Relaxed surfaces of CsRhGeSeS3 (R-3)

Miller indices refer to the conventional cell with roughly a = 6.2 Å, c = 36.0 Å. A slab's termination, or an adsorbate's site, needn't be the most stable one. Unless it was free, the lattice is the bulk crystal's, which may come from another functional.

A (0001) slab (2 Cs, 2 Ge, 2 Rh, 6 S and 2 Se atoms), relaxed in r2SCAN:
14
Lattice="6.103 0 0 -3.0515 5.2854 0 0 0 25.3054" pbc="T T F"
Cs 0 0 8.23
Se 0 3.524 8.426
Ge 0 3.524 10.717
S 1.926 0.175 11.283
S 4.989 1.58 11.283
S 2.24 3.53 11.283
Rh 3.052 1.762 12.643
Rh 0 0 12.662
S 4.166 0.182 14.023
S 1.126 1.587 14.023
S 3.863 3.517 14.023
Ge 0 3.524 14.588
Se 0 3.524 16.879
Cs 3.052 1.762 17.075
